Relaxed surfaces of Co4As2GaGe (Pm)

Miller indices refer to the conventional cell with roughly a = 5.3 Å, b = 3.2 Å, c = 6.0 Å, beta = 89.8°. A slab's termination, or an adsorbate's site, needn't be the most stable one. Unless it was free, the lattice is the bulk crystal's, which may come from another functional.

A (011) slab (16 As, 32 Co, 8 Ga and 8 Ge atoms), relaxed in r2SCAN+rVV10 with the first 24 atoms held:
64
Lattice="6.7754 0 0 0.0309 10.6314 0 0 0 24.4907" pbc="T T F"
Co 0.209 0.011 10.655
Co 3.627 2.581 10.668
Co 0.224 5.327 10.655
Co 3.643 7.897 10.668
Co 0.714 2.566 10.93
Co 0.73 7.882 10.93
Co 4.156 0.035 10.964
Co 4.172 5.351 10.964
Ga 2.178 4.209 11.734
Ga 2.193 9.524 11.734
Ge 5.595 3.7 11.751
Ge 5.61 9.016 11.751
As 0.613 0.969 12.744
As 3.993 1.647 12.739
As 0.628 6.285 12.744
As 4.009 6.963 12.739
Co 5.405 0.016 13.52
Co 2.048 2.585 13.533
Co 5.42 5.332 13.52
Co 2.063 7.901 13.533
Co 2.577 0.04 13.829
Co 5.91 2.571 13.795
Co 2.592 5.355 13.829
Co 5.926 7.886 13.795
As 3.614 0.909 7.015
As 0.229 1.691 6.961
As 3.629 6.225 7.015
As 0.244 7.006 6.961
Co 5.015 2.568 7.94
Co 5.031 7.883 7.94
Co 1.584 0.048 7.952
Co 1.6 5.364 7.952
Co 5.632 0.075 8.139
Co 5.648 5.391 8.139
Co 2.218 2.518 8.183
Co 2.234 7.833 8.183
Ge 0.259 3.653 8.75
Ga 3.643 4.272 8.788
Ge 0.275 8.969 8.75
Ga 3.658 9.588 8.788
As 5.556 1.613 9.914
As 5.571 6.928 9.914
As 2.192 0.961 9.952
As 2.208 6.276 9.952
Ge 3.996 3.707 14.524
Ga 0.615 4.218 14.535
Ge 4.011 9.023 14.524
Ga 0.63 9.534 14.535
As 5.922 1.02 15.745
As 2.494 1.635 15.678
As 5.938 6.335 15.745
As 2.51 6.951 15.678
Co 3.924 5.289 16.264
Co 3.94 10.604 16.264
Co 0.596 2.67 16.391
Co 0.612 7.986 16.391
Co 4.468 2.622 16.484
Co 1.185 5.309 16.532
Co 4.483 7.938 16.484
Co 1.201 10.625 16.532
Ga 5.892 4.279 17.247
Ga 5.907 9.594 17.247
Ge 2.576 3.688 17.36
Ge 2.592 9.004 17.36

A (001) slab (8 As, 16 Co, 4 Ga and 4 Ge atoms), relaxed in r2SCAN+rVV10 with the first 12 atoms held:
32
Lattice="3.2712 0 0 0 10.6314 0 0 0 25.0116" pbc="T T F"
Co 1.636 5.304 10.708
Co 1.636 10.62 10.708
Co 1.636 2.748 11.277
Co 1.636 8.063 11.277
As 0 4.345 12.068
As 0 9.661 12.068
Ga 1.636 1.101 12.943
Ga 1.636 6.417 12.943
Co 0 2.724 13.702
Co 0 8.04 13.702
Co 0 5.268 14.314
Co 0 10.584 14.314
Ga 1.636 1.048 7.141
Ga 1.636 6.363 7.141
Co 0 2.62 7.839
Co 0 7.935 7.839
Co 0 5.231 8.406
Co 0 10.546 8.406
As 1.636 3.729 9.029
As 1.636 9.045 9.029
Ge 0 1.555 10.018
Ge 0 6.87 10.018
As 1.636 3.674 15.002
As 1.636 8.99 15.002
Ge 0 1.561 15.978
Ge 0 6.876 15.978
Co 1.636 5.266 16.698
Co 1.636 10.581 16.698
Co 1.636 2.767 17.181
Co 1.636 8.083 17.181
As 0 4.29 18.131
As 0 9.605 18.131

A (10-1) slab (12 As, 24 Co, 6 Ga and 6 Ge atoms), relaxed in r2SCAN+rVV10 with the first 20 atoms held:
48
Lattice="3.2712 0 0 0 15.9063 0 0 0 24.9545" pbc="T T F"
Ga 1.636 3.251 10.013
Ga 1.636 11.204 10.013
As 0 1.219 10.976
As 0 9.172 10.976
Ge 0 5.822 11.64
Co 1.636 7.518 11.641
Ge 0 13.776 11.64
Co 1.636 15.471 11.641
Co 0 3.509 11.783
Co 0 11.462 11.783
Co 0 1.358 13.273
Co 1.636 5.256 13.321
Co 0 9.311 13.273
Co 1.636 13.209 13.321
As 1.636 2.966 13.458
As 1.636 10.919 13.458
Ga 1.636 7.664 13.979
Ga 1.636 15.617 13.979
As 0 5.632 14.941
As 0 13.585 14.941
As 0 4.97 7.03
As 0 12.923 7.03
Co 1.636 3.339 7.636
Co 1.636 11.292 7.636
Ge 0 1.539 7.653
Ge 0 9.492 7.653
Co 0 7.177 7.974
Co 0 15.13 7.974
Co 1.636 0.86 9.297
Co 0 4.894 9.341
Co 1.636 8.813 9.297
Co 0 12.847 9.341
As 1.636 6.504 9.51
As 1.636 14.457 9.51
Ge 0 2.271 15.563
Co 1.636 3.977 15.592
Ge 0 10.225 15.563
Co 1.636 11.931 15.592
Co 0 7.866 15.836
Co 0 15.819 15.836
Co 1.636 1.602 17.085
Co 1.636 9.555 17.085
Co 0 5.614 17.247
Co 0 13.568 17.247
As 1.636 7.319 17.566
As 1.636 15.272 17.566
Ga 1.636 3.832 17.956
Ga 1.636 11.785 17.956

A (101) slab (12 As, 24 Co, 6 Ga and 6 Ge atoms), relaxed in r2SCAN+rVV10 with the first 20 atoms held:
48
Lattice="3.2712 0 0 0 15.9589 0 0 0 24.9638" pbc="T T F"
Ge 0 5.178 10.048
Ge 0 13.158 10.048
As 1.636 7.238 10.963
As 1.636 15.218 10.963
Ga 1.636 2.652 11.623
Ga 1.636 10.631 11.623
Co 0 0.865 11.686
Co 1.636 4.992 11.734
Co 0 8.844 11.686
Co 1.636 12.971 11.734
Co 0 3.173 13.337
Co 1.636 7.124 13.254
Co 0 11.153 13.337
Co 1.636 15.103 13.254
As 0 5.472 13.45
As 0 13.451 13.45
Ge 0 0.753 14.001
Ge 0 8.733 14.001
As 1.636 2.813 14.915
As 1.636 10.793 14.915
As 1.636 3.506 7.022
As 1.636 11.486 7.022
Co 0 5.061 7.726
Ga 1.636 6.86 7.679
Co 0 13.04 7.726
Ga 1.636 14.84 7.679
Co 1.636 1.28 7.998
Co 1.636 9.26 7.998
Co 1.636 3.59 9.334
Co 0 7.603 9.329
Co 1.636 11.569 9.334
Co 0 15.582 9.329
As 0 1.945 9.542
As 0 9.925 9.542
Co 0 4.417 15.62
Ga 1.636 6.206 15.585
Co 0 12.397 15.62
Ga 1.636 14.185 15.585
Co 1.636 0.6 15.78
Co 1.636 8.58 15.78
Co 1.636 2.86 17.211
Co 0 6.873 17.21
Co 1.636 10.839 17.211
Co 0 14.852 17.21
As 0 1.152 17.557
As 0 9.131 17.557
Ge 0 4.629 17.951
Ge 0 12.608 17.951

A (111) slab (20 As, 40 Co, 10 Ga and 10 Ge atoms), relaxed in r2SCAN+rVV10 with the first 24 atoms held:
80
Lattice="6.7754 0 0 -3.1278 12.085 0 0 0 26.36" pbc="T T F"
Ge 5.58 0.037 11.006
Ge 4.016 6.079 11.006
Co 5.405 2.312 11.79
Co 3.841 8.354 11.79
Co 2.577 2.479 12.05
Co 1.013 8.522 12.05
As 2.414 4.74 12.849
As 0.85 10.783 12.849
Co 0.468 5.943 13.103
Co -1.095 11.985 13.103
As -0.967 4.146 13.175
As -2.531 10.188 13.175
Co 5.895 0.011 13.341
Ga 0.583 1.839 13.27
Co 4.331 6.054 13.341
Ga -0.981 7.881 13.27
Ge 4 1.399 13.526
Ge 2.436 7.441 13.526
Co 3.825 3.674 14.31
Co 2.261 9.717 14.31
Co 0.998 3.842 14.57
Co -0.566 9.884 14.57
As 2.398 0.06 15.369
As 0.835 6.103 15.369
Co 3.93 5.894 7.449
Co 2.366 11.937 7.449
As 5.474 2.185 7.688
As 3.91 8.228 7.688
As 2.138 1.506 8.049
As 0.574 7.549 8.049
Co 3.448 3.519 8.147
Ga 1.752 5.3 8.103
Co 1.884 9.562 8.147
Ga 0.188 11.342 8.103
Ge -1.02 4.868 8.386
Ge -2.584 10.911 8.386
Co 0.635 3.325 8.494
Co -0.929 9.367 8.494
Co 0.125 0.979 9.282
Co -1.439 7.022 9.282
Co 4.155 1.198 9.49
Co 2.591 7.241 9.49
As 3.998 3.374 10.363
As 2.434 9.416 10.363
Co 2.045 4.613 10.55
Co 0.481 10.655 10.55
Ga 2.161 0.512 10.685
As 0.625 2.746 10.722
Ga 0.597 6.555 10.685
As -0.939 8.789 10.722
Co -0.834 4.669 10.789
Co -2.398 10.711 10.789
Co 0.449 1.269 15.643
Co -1.114 7.312 15.643
Ga 5.783 3.194 15.717
As 4.245 5.498 15.722
Ga 4.219 9.236 15.717
As 2.681 11.54 15.722
Co 4.327 1.351 15.868
Co 2.763 7.394 15.868
Ge 2.401 2.743 16.02
Ge 0.837 8.786 16.02
Co 2.247 5.036 16.912
Co 0.684 11.078 16.912
Co -0.504 5.133 17.074
Co -2.068 11.175 17.074
As 0.834 1.319 17.966
Co 5.731 2.593 18.005
As -0.73 7.362 17.966
Co 4.167 8.635 18.005
Co 2.858 2.608 18.241
Ga 4.263 4.467 18.19
Co 1.294 8.651 18.241
Ga 2.699 10.509 18.19
As 4.371 0.861 18.327
As 2.807 6.904 18.327
Ge 0.88 3.887 18.629
Ge -0.684 9.93 18.629
Co 2.384 0.102 19.056
Co 0.82 6.144 19.056
